Relaxed crystal structures

TiB2O5 (Pbcn), relaxed in r2SCAN:
{"group": "Pbcn", "cell": {"a": 6.407, "b": 9.845, "c": 5.281}, "sites": [["Ti", "4c", 0, 0.0953, 0.25], ["B", "8d", 0.3324, 0.136, 0.6435], ["O", "8d", 0.1661, 0.0595, 0.5589], ["O", "8d", 0.1701, 0.2259, 0.1172], ["O", "4c", 0, 0.4297, 0.25]]}

TiSi2O6 (P43212), relaxed in r2SCAN:
{"group": "P4_32_12", "cell": {"a": 5.255, "c": 22.047}, "sites": [["Ti", "4a", 0.2991, 0.2991, 0], ["Si", "8b", 0.2167, 0.8007, 0.0861], ["O", "8b", 0.2347, 0.093, 0.0634], ["O", "8b", 0.2539, 0.6192, 0.0274], ["O", "8b", 0.4385, 0.7464, 0.1351]]}
